Computed properties of FeCuSbAsSe6 (R3)

FeCuSbAsSe6 was built from FeCuBi2O6 (R3; itself a constructed crystal) by replacing Bi by As, then replacing 50% of the As by Sb in an ordered pattern, then replacing O by Se.

Method
Structure relaxed by PBEsol in the program VASP. Also run on that structure: r2SCAN (VASP).

Computing times, on virtual CPUs of a shared Intel Xeon server
Method | k-points | One run
PBEsol (VASP) | 6×6×6 | 4.2 min on 8 CPUs
r2SCAN (VASP) | 6×6×6 | 11 min on 12 CPUs
One run is the wall time to compute the 10-atom cell from scratch, at fixed geometry with those k-points, plus any analysis of its bands, orbitals and charges, which differs between methods.

The density of states is a broadened average over interpolated bands, and can be 20% or more from the value at the Fermi level itself. The spins were started parallel, and another order may lie lower.

Structure
data_FeCuSbAsSe6
_symmetry_space_group_name_H-M 'R3'
_symmetry_Int_Tables_number 146
_cell_length_a 6.491
_cell_length_b 6.491
_cell_length_c 17.558
_cell_angle_alpha 90
_cell_angle_beta 90
_cell_angle_gamma 120
loop_
_atom_site_label
_atom_site_fract_x
_atom_site_fract_y
_atom_site_fract_z
Se1 0.2911 0.0015 0.1165
Se2 0.2501 0.3177 0.2796
Fe1 0 0 0.1993
Cu1 0 0 0.7866
Sb1 0 0 0.9916
As1 0 0 0.5243

Properties
Method | Formation energy (eV/atom) | Spin moment per atom (μB) | Volume per atom (Å³) | Density of states at E_F (states/eV per atom)
PBEsol | −0.125 | 0.10 | 21.35 | 0.56
r2SCAN | n/a | 0.17 | n/a | 0.44

It has no band gap in PBEsol, and the states at the Fermi level are mainly Fe d and Se p. r2SCAN-L in the program VASP has no result, as it failed a test of convergence. The hybrid HSE06 in the program VASP has no result, as it failed a test of convergence.